Relaxed structures from a DFT study of these cases:
- Ru on Zr's site in Al3Zr (I4/mmm)
- Ru on Al's site in Al3Zr (I4/mmm)

They can include metastable forms and reference structures, such as a clean host or a free molecule. Learned potentials proposed many of the starting structures, and made any amorphous part.

A periodic cell (Al150RuZr49), relaxed in r2SCAN:
200
Lattice="10.0055 -10.0055 -8.6106 10.0055 10.0055 8.6106 -10.0055 -10.0055 8.6106" pbc="T T T"
Al 8.004 -8.002 -6.446
Al 5.999 -12.005 -4.314
Al 8.005 -10 -4.309
Al 6.004 -8.003 -4.302
Al 10.004 -8.003 -4.301
Al 8.003 -6.008 -4.301
Al 12.008 -6.002 -4.303
Al 6.007 -6.011 -2.156
Al 10.002 -6.009 -2.16
Zr 3.997 -12.009 -2.06
Al 6.013 -10.022 -2.137
Zr 4.013 -8.02 -2.031
Zr 8.004 -8.014 -2.044
Zr 4.003 -4.008 -2.042
Zr 8.004 -4.005 -2.044
Zr 12.006 -4.006 -2.043
Al 0.005 -18.005 0.003
Al 2.009 -16.004 0.005
Al 4.029 -13.992 0.002
Al 2.004 -12.008 -0.009
Al 6.065 -12.017 0.041
Al 4.034 -10.031 0.008
Al 2.01 -8.009 0.004
Al 6.024 -8.044 0.013
Al 9.99 -8.03 0.014
Al 0.006 -6.004 -0.004
Al 4.009 -6.015 0.006
Al 8.004 -6.018 0.004
Al 12.005 -6.007 0.001
Al 2.005 -4.008 0
Al 6.004 -4.006 0
Al 10.006 -4.004 -0.001
Al 14.009 -4.004 -0.007
Al 0.006 -2 -0.002
Al 4.002 -2.003 0.001
Al 8.004 -2.003 -0.001
Al 12.009 -2.001 -0.002
Al 16.007 -1.999 -0.009
Al 2.006 0.005 0.003
Al 6.002 -0.002 -0.002
Al 8.006 -10.099 0.074
Zr 0.001 -16.007 2.046
Zr 0.005 -12.008 2.041
Zr 3.969 -12.016 2.039
Zr 0.003 -8.006 2.043
Zr 4.022 -8.028 2.048
Zr 0.003 -4.004 2.038
Zr 4.005 -4.007 2.047
Zr 8.004 -4.004 2.043
Zr 12.007 -4.002 2.043
Zr 0.003 0.003 2.041
Zr 4.004 0.001 2.046
Zr 8.003 0.005 2.041
Zr 12.005 0.003 2.043
Zr 16.007 0.003 2.038
Zr 8.005 -7.998 2.056
Al -2.002 -14.007 2.163
Al 2.004 -14.012 2.167
Al 6.093 -10.127 2.157
Al -2 -10.006 2.162
Al 2.005 -10.005 2.167
Al -2 -6.003 2.16
Al 2.01 -6.011 2.164
Al 6.007 -6.015 2.168
Al 10.005 -6.005 2.166
Al -2 -2 2.156
Al 2.003 -2.002 2.165
Al 6.004 -2.002 2.163
Al 10.005 -2 2.162
Al 14.007 -2 2.16
Al 2.009 2.009 2.165
Al 5.998 2.004 2.167
Al 10.006 2.005 2.167
Al 14 2.01 2.164
Al -4.003 -14.01 4.308
Al 0 -14.01 4.308
Al 4.023 -14 4.288
Al -2 -12.007 4.304
Al 2.002 -12.008 4.307
Al 6.046 -11.994 4.272
Al -4.001 -10.005 4.306
Al 0.002 -10.005 4.306
Al 4.02 -10.016 4.289
Al 8.028 -10.009 4.308
Al -2.001 -8.002 4.306
Al 2.003 -8.006 4.307
Al 6.012 -8.024 4.297
Al 10.006 -8.005 4.305
Al -3.999 -6.005 4.303
Al 0 -6.007 4.305
Al 4.004 -6.007 4.307
Al 8.004 -6 4.309
Al 12.009 -6.001 4.306
Al -2 -4.007 4.296
Al 2.002 -4.001 4.308
Al 6.001 -4.003 4.308
Al 10.006 -4.001 4.306
Al 14.006 -3.999 4.303
Al 0.006 -2 4.302
Al 3.998 -2.002 4.309
Al 8.004 -2 4.304
Al 12.009 -2.001 4.306
Al 2.002 -0.001 4.31
Al 6.001 0 4.308
Al 10.006 0.002 4.306
Al 14.004 0 4.305
Al 4.004 2.002 4.308
Al 8.003 2.002 4.307
Al 12.005 2.003 4.307
Al 6.011 4.023 4.288
Al 9.995 4.02 4.289
Al 14.004 4.004 4.307
Al -4.003 -12.009 6.449
Al 0.002 -12.008 6.447
Al 4.004 -12.006 6.439
Al -4.001 -8.005 6.449
Al -0.002 -8.005 6.448
Al 4.001 -8.003 6.449
Al 8.005 -8.001 6.45
Al 8.002 -4.003 6.449
Al 12.006 -4.001 6.449
Al 8.003 0.002 6.447
Al 12.006 -0.002 6.448
Al 4.004 4.004 6.446
Al 8.005 4.004 6.439
Al 12.008 4.001 6.449
Al -3.993 -3.993 6.461
Al -0.017 -3.993 6.474
Al 3.994 -3.999 6.454
Zr -2.003 -2.003 6.518
Al -0.014 -0.014 6.487
Al 3.996 -0.004 6.451
Zr 6.013 6.013 6.545
Zr -6.003 -10.004 6.568
Zr -2.001 -10.009 6.564
Zr 2.003 -10.004 6.567
Zr 6.008 -10.007 6.557
Zr -5.992 -5.992 6.576
Zr -2.003 -6.009 6.551
Zr 1.985 -5.992 6.58
Zr 5.998 -6.002 6.569
Zr 10.007 -6.003 6.568
Zr 1.992 -2.001 6.567
Zr 6 -2.001 6.567
Zr 10.002 -2.001 6.564
Zr 1.99 1.99 6.579
Zr 5.999 2.001 6.567
Zr 10.007 2.003 6.567
Zr 10.004 6.008 6.557
Al 0.001 -10.006 8.608
Al 4.001 -9.999 8.607
Al 8.005 -10 8.609
Al -5.999 -7.997 8.615
Al -2.003 -8.001 8.602
Al 1.996 -7.996 8.614
Al 5.998 -8 8.61
Al -3.986 -5.976 8.613
Al -0.025 -5.972 8.619
Al 3.99 -5.996 8.617
Al 8.003 -6.003 8.612
Al 1.962 -3.982 8.624
Al 5.999 -4.002 8.611
Al 10.004 -4.003 8.609
Al 3.988 -2.001 8.615
Al 8.003 -2.002 8.61
Al 1.975 -0.015 8.625
Al 6.001 0 8.61
Al 10.005 0.001 8.608
Al 3.998 1.999 8.612
Al 8.005 2.004 8.609
Al 6.002 4.004 8.603
Al 8.006 6.002 8.602
Al -2.011 -3.94 8.651
Al -0.093 -1.999 8.684
Zr -2.01 -6.037 10.65
Zr 6.004 6.004 10.645
Zr -5.984 -5.984 10.656
Zr 1.977 -5.983 10.658
Zr 5.999 -6 10.657
Al -3.89 -3.89 10.741
Zr 2.008 -2 10.666
Zr 6.001 -2.002 10.654
Zr 1.999 1.999 10.658
Zr 6.004 2.001 10.653
Al 3.991 -3.999 10.778
Al -0.121 -3.912 10.768
Al -0.012 -0.012 10.791
Al 4.001 0 10.777
Al 4.002 4.002 10.772
Ru -1.78 -1.78 10.968
Al -1.989 -3.96 12.882
Al 1.981 -3.994 12.908
Al -0.004 -1.978 12.918
Al 4.005 -2.002 12.919
Al 2.001 0.001 12.916
Al 4.005 2.003 12.917
Al -1.993 -1.993 15.065
Al 2.004 -2.001 15.06
Al 2.007 2.007 15.065
Zr 0.006 0.006 15.18

A periodic cell (Al149RuZr50), relaxed in r2SCAN:
200
Lattice="10.0055 -10.0055 -8.6106 10.0055 10.0055 8.6106 -10.0055 -10.0055 8.6106" pbc="T T T"
Al 8.004 -11.93 -6.605
Al 8.004 -8.081 -6.605
Al 6.02 -12.007 -4.313
Al 8.004 -10.005 -4.312
Al 6.02 -8.004 -4.313
Al 9.989 -8.004 -4.313
Al 8.004 -6.019 -4.316
Al 12.007 -6.007 -4.305
Al 6.005 -10.005 -2.176
Al 10.003 -10.005 -2.176
Al 6.003 -6.004 -2.168
Al 10.006 -6.004 -2.168
Zr 3.998 -12.009 -2.039
Zr 3.998 -8.002 -2.039
Zr 8.004 -8.001 -2.036
Zr 3.999 -4.001 -2.04
Zr 8.004 -4.002 -2.042
Zr 12.01 -4.001 -2.04
Zr 16.014 -3.994 -2.044
Al 1.984 -16.034 0
Al 0.002 -14.015 0
Al 3.998 -14.011 0
Al 1.998 -12.005 0
Al 6 -12.008 0
Al 4.001 -10.005 0
Al 8.004 -10.005 0
Al 1.998 -8.006 0
Al 6 -8.003 0
Al 10.009 -8.003 0
Al 0.002 -5.996 0
Al 3.998 -6 0
Al 8.004 -6.002 0
Al 12.011 -6 0
Al 1.984 -3.977 0
Al 6.003 -4.002 0
Al 10.006 -4.002 0
Al 14.025 -3.977 0
Al 4.011 -1.996 0
Al 8.004 -2.001 0
Al 11.998 -1.996 0
Al 16.097 -1.92 0
Al 1.998 0 0
Al 6.008 0 0
Al 10.001 0 0
Al 14.011 0 0
Ru 18.01 0 0
Zr -0.005 -16.017 2.044
Zr -0.002 -12.007 2.042
Zr 3.998 -12.009 2.039
Zr -0.002 -8.003 2.042
Zr 3.998 -8.002 2.039
Zr 8.004 -8.001 2.036
Zr -0.005 -3.994 2.044
Zr 3.999 -4.001 2.04
Zr 8.004 -4.002 2.042
Zr 12.01 -4.001 2.04
Zr 16.014 -3.994 2.044
Zr 4.009 0 2.046
Zr 8.004 0 2.046
Zr 11.999 0 2.046
Al 2.002 -2.001 2.146
Al 14.006 -2.001 2.146
Zr 0.038 0 2.089
Zr 15.97 0 2.089
Al 2.002 2.001 2.146
Al 14.006 2.001 2.146
Al -2.001 -14.013 2.168
Al 1.996 -14.012 2.161
Al -2.001 -10.005 2.161
Al 2 -10.005 2.169
Al 6.005 -10.005 2.176
Al 10.003 -10.005 2.176
Al -2.001 -5.998 2.168
Al 1.996 -5.999 2.161
Al 6.003 -6.004 2.168
Al 10.006 -6.004 2.168
Al 6.005 -2.003 2.165
Al 10.004 -2.003 2.165
Al 6.005 2.003 2.165
Al 10.004 2.003 2.165
Al -3.999 -14.013 4.304
Al -0.003 -14.013 4.304
Al 4.002 -14.004 4.305
Al -2.001 -12.008 4.303
Al 1.999 -12.009 4.302
Al 6.02 -12.007 4.313
Al -4.002 -10.005 4.303
Al 0 -10.005 4.303
Al 3.999 -10.005 4.308
Al 8.004 -10.005 4.312
Al -2.001 -8.003 4.303
Al 1.999 -8.002 4.302
Al 6.02 -8.004 4.313
Al 9.989 -8.004 4.313
Al -3.999 -5.998 4.304
Al -0.003 -5.998 4.304
Al 4.002 -6.007 4.305
Al 8.004 -6.019 4.316
Al 12.007 -6.007 4.305
Al -2.001 -3.987 4.294
Al 2.001 -3.999 4.306
Al 6.006 -4.007 4.307
Al 10.003 -4.007 4.307
Al 14.008 -3.999 4.306
Al -0.017 -2.002 4.297
Al 4.004 -2.004 4.308
Al 8.004 -2.003 4.307
Al 12.005 -2.004 4.308
Al 2.004 0 4.303
Al 6.003 0 4.307
Al 10.005 0 4.307
Al 14.004 0 4.303
Al 4.004 2.004 4.308
Al 8.004 2.003 4.307
Al 12.005 2.004 4.308
Al 6.006 4.007 4.307
Al 10.003 4.007 4.307
Al 14.008 3.999 4.306
Al -4 -12.008 6.445
Al -0.002 -12.008 6.445
Al -4 -8.003 6.445
Al -0.002 -8.003 6.445
Al -4.003 -4.001 6.443
Al 0.001 -4.001 6.443
Al 4.007 -4.006 6.45
Al 8.004 -4.008 6.443
Al 12.001 -4.006 6.45
Al 4.003 0 6.442
Al 8.004 0 6.45
Al 12.006 0 6.442
Al 4.007 4.006 6.45
Al 8.004 4.008 6.443
Al 12.001 4.006 6.45
Al 4.001 -12.006 6.465
Zr 5.965 -10.005 6.522
Al 4.001 -8.005 6.465
Al 8.004 -11.93 6.605
Zr -5.996 -10.005 6.564
Zr -2.001 -10.005 6.564
Zr 1.994 -10.005 6.564
Al 8.004 -8.081 6.605
Zr -6.006 -6.005 6.57
Zr -2.001 -6.004 6.569
Zr 2.004 -6.005 6.57
Zr 6.009 -6.012 6.567
Zr 10 -6.012 6.567
Zr -2.001 -2.005 6.575
Zr 2.005 -2.003 6.571
Zr 6.005 -2.002 6.568
Zr 10.004 -2.002 6.568
Zr 2.005 2.003 6.571
Zr 6.005 2.002 6.568
Zr 10.004 2.002 6.568
Zr 10 6.012 6.567
Al 6.091 -8.086 8.611
Al 9.917 -8.086 8.611
Al -5.994 -8.01 8.611
Al -2.001 -8.004 8.611
Al 1.992 -8.01 8.611
Al -4.003 -6.003 8.611
Al 0.001 -6.003 8.611
Al 4.019 -6.028 8.611
Al 8.004 -5.988 8.611
Al -2.001 -4.004 8.611
Al 2.006 -4.006 8.611
Al 6.001 -4.009 8.611
Al 0.003 -2.002 8.611
Al 4.005 -1.999 8.611
Al 8.004 -2.008 8.611
Al 2.002 0 8.611
Al 6.006 0 8.611
Al 10.003 0 8.611
Al 4.005 1.999 8.611
Al 8.004 2.008 8.611
Al 6.001 4.009 8.611
Al 8.004 5.988 8.611
Al 9.917 8.086 8.611
Zr -2.001 -2.005 10.646
Zr 2.005 -2.003 10.65
Zr 2.005 2.003 10.65
Zr -6.006 -6.005 10.651
Zr -2.001 -6.004 10.652
Zr 2.004 -6.005 10.651
Zr 6.009 -6.012 10.654
Zr 6.005 -2.002 10.653
Zr 6.005 2.002 10.653
Al -4.003 -4.001 10.778
Al 0.001 -4.001 10.778
Al 4.007 -4.006 10.771
Al 4.003 0 10.779
Al 4.007 4.006 10.771
Al -2.001 -3.987 12.927
Al 2.001 -3.999 12.915
Al -0.017 -2.002 12.924
Al 4.004 -2.004 12.913
Al 2.004 0 12.918
Al 4.004 2.004 12.913
Al 2.002 -2.001 15.076
Zr 0.038 0 15.132
Al 2.002 2.001 15.076

A periodic cell (Al149RuZr50), relaxed in r2SCAN:
200
Lattice="10.0055 -10.0055 -8.6106 10.0055 10.0055 8.6106 -10.0055 -10.0055 8.6106" pbc="T T T"
Al 8.005 -8.005 -6.452
Al 6.007 -12.007 -4.306
Al 8.005 -10.006 -4.305
Al 6.001 -8.002 -4.305
Al 10.005 -8.008 -4.304
Al 8.007 -6.006 -4.304
Al 12.004 -6.006 -4.304
Al 6.004 -10.007 -2.159
Al 6.005 -6.004 -2.161
Al 10.005 -6.006 -2.154
Zr 4.003 -12.007 -2.045
Zr 4.002 -8.004 -2.046
Zr 8.008 -8.011 -2.034
Zr 4.007 -3.997 -2.046
Zr 8.009 -4.004 -2.043
Zr 12.002 -4.004 -2.043
Zr 16.004 -3.997 -2.046
Al 2.002 -16.005 -0.001
Al 0 -14.007 0
Al 3.998 -14.009 0.001
Al 2 -12.007 0
Al 6 -12.007 0.006
Al 0 -10.006 0
Al 3.998 -10.004 0.001
Al 8.011 -10.008 0.02
Al 2.002 -8.009 -0.001
Al 6.003 -8.002 0.004
Al 10.005 -8.004 0.017
Al 4.005 -6.004 -0.004
Al 8 -6.002 0.003
Al 12.011 -6.002 0.003
Al 1.999 -3.996 -0.02
Al 6.005 -4.007 -0.003
Al 10.005 -4.003 0.001
Al 14.006 -4.007 -0.003
Al 4.003 -2.001 -0.017
Al 8.004 -2.001 -0.001
Al 12.007 -2.001 -0.001
Al 16.008 -2.001 -0.017
Al 10.005 0 0.001
Zr 0 -16.009 2.045
Zr 0 -12.007 2.044
Zr 3.996 -12.007 2.042
Zr 7.971 -12.007 2.044
Zr 0 -8.004 2.045
Zr 4.003 -8.005 2.046
Zr 8.01 -7.999 2.046
Zr 12.001 -7.999 2.046
Zr 0 -4 2.032
Zr 3.996 -3.998 2.034
Zr 8.003 -3.998 2.043
Zr 12.008 -3.998 2.043
Zr 0 -0.002 2.032
Zr 3.996 -0.004 2.034
Zr 8.003 -0.004 2.043
Zr 12.008 -0.004 2.043
Zr 16.015 -0.004 2.034
Al -2 -14.008 2.162
Al 2 -14.008 2.162
Al -2 -10.005 2.162
Al 2 -10.005 2.162
Al 6.006 -10.003 2.187
Al -2 -6.002 2.159
Al 2 -6.002 2.159
Al 6.002 -6.001 2.161
Al 10.005 -5.998 2.163
Al -1.995 -2.001 2.152
Al 1.995 -2.001 2.152
Al 6 -2.001 2.154
Al 10.005 -2.001 2.167
Al 14.011 -2.001 2.154
Al 2 2 2.159
Al 6.002 1.999 2.161
Al 10.005 1.996 2.163
Al 14.009 1.999 2.161
Al -3.993 -14.01 4.31
Al 0 -14.009 4.307
Al 3.993 -14.01 4.31
Al -1.997 -12.007 4.307
Al 1.997 -12.007 4.307
Al 5.965 -12.007 4.311
Al 8.065 -10.066 4.305
Al -3.993 -10.003 4.31
Al 0 -10.004 4.307
Al 3.993 -10.003 4.31
Al -1.999 -8.002 4.307
Al 1.999 -8.002 4.307
Al 6.017 -8.018 4.305
Al 10.005 -7.966 4.299
Al -4.004 -6.005 4.305
Al 0 -5.999 4.306
Al 4.004 -6.005 4.305
Al 8.002 -5.994 4.301
Al 12.009 -5.994 4.301
Al -2.001 -4.002 4.305
Al 2.001 -4.002 4.305
Al 6.001 -4 4.304
Al 10.005 -3.998 4.304
Al 14.01 -4 4.304
Al 0 -2.001 4.305
Al 3.998 -2.001 4.304
Al 8.003 -2.001 4.304
Al 12.008 -2.001 4.304
Al 2.001 -0.001 4.305
Al 6.001 -0.003 4.304
Al 10.005 -0.004 4.304
Al 14.01 -0.003 4.304
Al 4.004 2.003 4.305
Al 8.002 1.992 4.301
Al 12.009 1.992 4.301
Al 6.017 4.016 4.305
Al 10.005 3.964 4.299
Al 13.994 4.016 4.305
Al -3.997 -12.007 6.448
Al 0 -12.007 6.443
Al 3.997 -12.007 6.448
Al -4 -8.003 6.45
Al 4 -8.003 6.45
Al 8.002 -8.007 6.423
Al 8.004 -4.001 6.449
Al 12.007 -4.001 6.449
Al 8.004 -0.002 6.449
Al 12.007 -0.002 6.449
Al 4 4.001 6.45
Al 8.002 4.005 6.423
Al 12.009 4.005 6.423
Al 0 -8.001 6.457
Al -4.001 -4.001 6.452
Al 0 -3.996 6.459
Al 4.001 -4.001 6.452
Al 0 -0.006 6.459
Al 4.001 -0.001 6.452
Zr -5.998 -10.011 6.564
Zr -1.997 -10.004 6.567
Zr 1.997 -10.004 6.567
Zr 5.998 -10.011 6.564
Zr 10.005 -9.972 6.566
Zr -6.004 -6.004 6.565
Zr -1.997 -5.997 6.577
Zr 1.997 -5.997 6.577
Zr 6.004 -6.004 6.565
Zr 10.005 -5.997 6.569
Zr -1.999 -2.001 6.579
Zr 1.999 -2.001 6.579
Zr 6.003 -2.001 6.566
Zr 10.005 -2.001 6.566
Zr 1.997 1.995 6.577
Zr 6.004 2.001 6.565
Zr 10.005 1.995 6.569
Zr 10.005 5.97 6.566
Al -8.007 -10.012 8.591
Al -4.001 -10.001 8.607
Al 4.001 -10.001 8.607
Al 8.007 -10.012 8.591
Al -6 -8.004 8.606
Al -2.006 -8.006 8.614
Al 2.006 -8.006 8.614
Al 6 -8.004 8.606
Al 10.005 -8.001 8.604
Al -4.003 -6.006 8.615
Al 0 -6.004 8.628
Al 4.003 -6.006 8.615
Al 8.003 -5.999 8.609
Al -1.995 -4 8.631
Al 1.995 -4 8.631
Al 6.007 -4.003 8.612
Al 0 -2.001 8.631
Al 4.006 -2.001 8.617
Al 8.005 -2.001 8.61
Al 1.995 -0.002 8.631
Al 6.007 0.001 8.612
Al 4.003 2.004 8.615
Al 8.003 1.997 8.609
Al 6 4.002 8.606
Al 10.005 3.998 8.604
Al 8.007 6.01 8.591
Al 10.005 8.004 8.59
Zr 6.01 6.007 10.644
Zr -6.003 -6.003 10.656
Zr -1.996 -6.008 10.657
Zr 1.996 -6.008 10.657
Zr 6.003 -6.003 10.656
Zr 2.035 -2.001 10.655
Zr 6.01 -2.001 10.653
Zr 6.003 2.001 10.656
Al -3.999 -4.004 10.798
Al 3.999 -4.004 10.798
Al 3.999 0.002 10.798
Al 4.003 4.004 10.772
Al 0 -3.936 10.959
Al 0 -0.066 10.959
Al -1.941 -3.942 12.916
Al 1.941 -3.942 12.916
Ru 0 -2.001 12.916
Al 4.041 -2.001 12.922
Al 1.941 -0.06 12.916
Al 3.989 1.988 12.916
Al -1.935 -2.001 14.873
Al 1.935 -2.001 14.873
Al 2.003 1.998 15.034

A periodic cell (Al149RuZr50), relaxed in r2SCAN:
200
Lattice="10.0055 -10.0055 -8.6106 10.0055 10.0055 8.6106 -10.0055 -10.0055 8.6106" pbc="T T T"
Al 8.004 -8.014 -6.459
Al 6.006 -12.007 -4.312
Al 8.004 -10.008 -4.312
Al 6.007 -8.011 -4.311
Al 10.001 -8.011 -4.311
Al 8.004 -6.009 -4.311
Al 12.002 -6.009 -4.308
Al 6.008 -10.01 -2.155
Al 6.007 -6.01 -2.16
Al 10.001 -6.01 -2.16
Zr 4.008 -12.007 -2.04
Zr 4.011 -8.013 -2.044
Zr 8.004 -8.011 -2.04
Zr 4.014 -4.007 -2.044
Zr 8.004 -4.007 -2.047
Zr 11.995 -4.007 -2.044
Al 16.079 -2.001 -0.081
Al 2.004 -16 0.001
Al 0.003 -14.004 -0.001
Al 4.006 -14.005 0.01
Al 2.005 -12.007 0.003
Al 6.005 -12.007 0.019
Al 0.003 -10.009 -0.001
Al 4.006 -10.008 0.01
Al 8.004 -10.007 0.019
Al 2.004 -8.013 0.001
Al 6.006 -8.009 0.01
Al 10.003 -8.009 0.01
Al 4.01 -6.007 0.001
Al 8.004 -6.007 0.003
Al 11.998 -6.007 0.001
Al 1.998 -3.995 -0.01
Al 6.007 -4.005 -0.001
Al 10.002 -4.005 -0.001
Al 14.011 -3.995 -0.01
Al 4.015 -2.001 -0.008
Al 8.004 -2.001 -0.004
Al 11.994 -2.001 -0.008
Zr -0.002 -16.013 2.038
Zr 0 -12.007 2.044
Zr -0.002 -8 2.038
Zr 4.003 -8.005 2.049
Zr -0.007 -3.995 2.029
Zr 3.998 -4 2.038
Zr 8.004 -4.002 2.044
Zr 12.011 -4 2.038
Zr -0.007 -0.007 2.029
Zr 3.998 -0.002 2.038
Zr 8.004 0 2.044
Zr 12.011 -0.002 2.038
Zr 16.016 -0.007 2.029
Zr 4.004 -12.007 2.058
Zr 8.004 -8.006 2.058
Al -2.001 -14.008 2.159
Al 2.001 -14.009 2.167
Al -2.001 -10.005 2.159
Al 2.001 -10.005 2.167
Al 6.008 -10.011 2.217
Al -2.001 -5.994 2.151
Al 1.999 -6.001 2.158
Al 6.002 -6.003 2.167
Al 10.006 -6.003 2.167
Al -2.001 -2.001 2.158
Al 1.992 -2.001 2.151
Al 6.003 -2.001 2.159
Al 10.006 -2.001 2.159
Al 14.017 -2.001 2.151
Al 1.999 1.999 2.158
Al 6.002 2.001 2.167
Al 10.006 2.001 2.167
Al 14.01 1.999 2.158
Al -4.001 -14.01 4.304
Al -0.002 -14.01 4.304
Al 3.997 -14.007 4.319
Al -2.001 -12.007 4.304
Al 1.997 -12.007 4.311
Al -4.001 -10.003 4.304
Al -0.002 -10.003 4.304
Al 3.997 -10.006 4.319
Al -2.001 -7.999 4.299
Al 1.996 -7.998 4.303
Al 6.004 -7.999 4.319
Al 10.005 -7.999 4.319
Al -3.998 -5.996 4.299
Al -0.004 -5.996 4.299
Al 3.996 -5.998 4.303
Al 8.004 -5.999 4.311
Al 12.013 -5.998 4.303
Al -2.001 -4 4.298
Al 1.994 -3.998 4.299
Al 6.001 -4.001 4.304
Al 10.008 -4.001 4.304
Al 14.015 -3.998 4.299
Al -0.003 -2.001 4.298
Al 3.997 -2.001 4.299
Al 8.004 -2.001 4.304
Al 12.012 -2.001 4.299
Al 1.994 -0.004 4.299
Al 6.001 -0.002 4.304
Al 10.008 -0.002 4.304
Al 14.015 -0.004 4.299
Al 3.996 1.996 4.303
Al 8.004 1.997 4.311
Al 12.013 1.996 4.303
Al 6.004 3.997 4.319
Al 10.005 3.997 4.319
Al 14.013 3.996 4.303
Al 6.015 -12.007 4.397
Al 8.004 -10.017 4.397
Al -3.996 -12.007 6.445
Al -0.006 -12.007 6.445
Al 8.004 -3.996 6.445
Al 8.004 -0.006 6.445
Al 3.99 -12.007 6.456
Al -3.998 -7.998 6.45
Al -0.004 -7.998 6.45
Al 3.989 -7.991 6.458
Al 8.004 -7.992 6.456
Al -3.998 -3.998 6.455
Al -0.004 -3.998 6.455
Al 3.996 -3.998 6.45
Al 12.013 -3.998 6.45
Al -0.004 -0.004 6.455
Al 3.996 -0.004 6.45
Al 12.013 -0.004 6.45
Al 3.989 3.989 6.458
Al 8.004 3.99 6.456
Al 12.02 3.989 6.458
Zr -5.992 -10 6.567
Zr -2.001 -10.001 6.563
Zr 1.99 -10 6.567
Zr 5.968 -9.971 6.555
Zr -5.994 -5.994 6.567
Zr -2.001 -5.997 6.571
Zr 1.992 -5.994 6.567
Zr 5.998 -5.992 6.567
Zr 10.011 -5.992 6.567
Zr -2.001 -2.001 6.578
Zr 1.995 -2.001 6.571
Zr 5.999 -2.001 6.563
Zr 10.01 -2.001 6.563
Zr 1.992 1.992 6.567
Zr 5.998 1.99 6.567
Zr 10.011 1.99 6.567
Zr 5.968 5.968 6.555
Zr 10.04 5.968 6.555
Al 8.004 -10.076 8.529
Al 8.004 6.074 8.529
Al 9.935 8.004 8.529
Al -8.007 -10.013 8.601
Al -3.998 -10.003 8.61
Al -0.004 -10.003 8.61
Al 4.005 -10.013 8.601
Al -5.995 -8.001 8.612
Al -2.001 -8 8.613
Al 1.993 -8.001 8.612
Al 6.011 -8.007 8.601
Al 9.998 -8.007 8.601
Al -3.999 -5.999 8.621
Al -0.003 -5.999 8.621
Al 3.999 -5.995 8.612
Al 8.004 -5.991 8.602
Al -2.001 -4.001 8.63
Al 1.997 -3.999 8.621
Al 6.001 -3.998 8.61
Al -0.001 -2.001 8.63
Al 3.998 -2.001 8.613
Al 8.004 -2.001 8.607
Al 1.997 -0.003 8.621
Al 6.001 -0.004 8.61
Al 3.999 1.993 8.612
Al 8.004 1.989 8.602
Al 6.011 4.005 8.601
Al 9.998 4.005 8.601
Zr 6.006 -6.007 10.649
Zr 6.006 2.005 10.649
Zr 6.01 6.01 10.64
Zr -6.002 -6.002 10.66
Zr -2.001 -6.001 10.669
Zr 2 -6.002 10.66
Zr -2.001 -2.001 10.68
Zr 1.999 -2.001 10.669
Zr 6.004 -2.001 10.654
Zr 2 2 10.66
Al -3.997 -3.997 10.828
Al -0.005 -3.997 10.828
Al 4.002 -4.003 10.778
Al -0.005 -0.005 10.828
Al 4.002 0.001 10.778
Al 4.005 4.005 10.769
Al 2.006 -4.002 12.93
Al 4.006 -2.001 12.922
Al 2.006 0 12.93
Al 4.007 2.007 12.913
Al -2.001 -3.99 13.008
Al -0.012 -2.001 13.008
Ru -2.001 -2.001 15.071
Al 2.014 -2.001 15.067
Al 2.014 2.014 15.069
Zr 0.035 0.035 15.166
